Relaxed crystal structures

FeIrO4 (I41md), relaxed in HSE06:
{"group": "I4_1md", "cell": {"a": 6.387, "c": 6.165}, "sites": [["Fe", "4a", 0, 0, 0], ["Ir", "4a", 0, 0, 0.4854], ["O", "8b", 0, 0.1946, 0.247], ["O", "8b", 0, 0.1984, 0.7343]]}

PrMnO4 (P21/c), relaxed in r2SCAN:
{"group": "P2_1/n", "cell": {"a": 6.958, "b": 7.202, "c": 6.612, "beta": 104.54}, "sites": [["Pr", "4e", 0.2802, 0.1542, 0.0997], ["Mn", "4e", 0.2997, 0.1634, 0.6119], ["O", "4e", 0.2477, 0.9968, 0.4274], ["O", "4e", 0.3904, 0.3412, 0.4965], ["O", "4e", 0.4797, 0.1084, 0.8264], ["O", "4e", 0.1179, 0.216, 0.7269]]}
